Relaxed structures: Fm-3m Pt(110) on Fd-3m La2Zr2O7(110)

8 cells of Pt(110) on 1 of La2Zr2O7(110), with [001] along [1-10]; the film is strained by −3.1% and −3.1% in the plane and +6.0% along its normal. The learned potential PET-MAD placed the film on the substrate, for up to three pairs of terminations. DFT then relaxed up to 6 Å on each side of the interface, with the rest of the substrate held and the rest of the film rigid, and the same atoms of each slab alone.

The strained slab of Fm-3m Pt(110) alone (Pt72), relaxed in r2SCAN+rVV10:
72
Lattice="7.6252 0 0 0 10.7837 0 0 0 25.6" pbc="T T F"
Pt 1.907 0.153 7.064
Pt 5.72 0.153 7.064
Pt 1.907 2.849 7.064
Pt 5.72 2.849 7.064
Pt 1.907 5.545 7.064
Pt 5.72 5.545 7.064
Pt 1.907 8.241 7.064
Pt 5.72 8.241 7.064
Pt 0.001 1.501 8.382
Pt 3.813 1.501 8.382
Pt 0.001 4.197 8.382
Pt 3.813 4.197 8.382
Pt 0.001 6.893 8.382
Pt 3.813 6.893 8.382
Pt 0.001 9.589 8.382
Pt 3.813 9.589 8.382
Pt 1.907 0.154 9.888
Pt 5.719 0.154 9.888
Pt 1.907 2.85 9.888
Pt 5.719 2.85 9.888
Pt 1.907 5.546 9.888
Pt 5.719 5.546 9.888
Pt 1.907 8.241 9.888
Pt 5.719 8.241 9.888
Pt 0 1.502 11.347
Pt 3.813 1.502 11.347
Pt 0 4.198 11.347
Pt 3.813 4.198 11.347
Pt 0 6.894 11.347
Pt 3.813 6.894 11.347
Pt 0 9.59 11.347
Pt 3.813 9.59 11.347
Pt 1.906 0.155 12.802
Pt 5.719 0.155 12.802
Pt 1.906 2.851 12.802
Pt 5.719 2.851 12.802
Pt 1.906 5.547 12.802
Pt 5.719 5.547 12.802
Pt 1.906 8.243 12.802
Pt 5.719 8.243 12.802
Pt 3.812 1.502 14.269
Pt 7.624 1.502 14.269
Pt 3.812 4.198 14.269
Pt 7.624 4.198 14.269
Pt 3.812 6.894 14.269
Pt 7.624 6.894 14.269
Pt 3.812 9.59 14.269
Pt 7.624 9.59 14.269
Pt 1.905 0.153 15.759
Pt 5.718 0.153 15.759
Pt 1.905 2.85 15.759
Pt 5.718 2.85 15.759
Pt 1.905 5.545 15.759
Pt 5.718 5.545 15.759
Pt 1.905 8.241 15.759
Pt 5.718 8.241 15.759
Pt 0.002 1.499 17.281
Pt 3.814 1.499 17.281
Pt 0.002 4.195 17.281
Pt 3.814 4.195 17.281
Pt 0.002 6.891 17.281
Pt 3.814 6.891 17.281
Pt 0.002 9.587 17.281
Pt 3.814 9.587 17.281
Pt 1.908 0.149 18.604
Pt 5.721 0.149 18.604
Pt 1.908 2.845 18.604
Pt 5.721 2.845 18.604
Pt 1.908 5.541 18.604
Pt 5.721 5.541 18.604
Pt 1.908 8.237 18.604
Pt 5.721 8.237 18.604
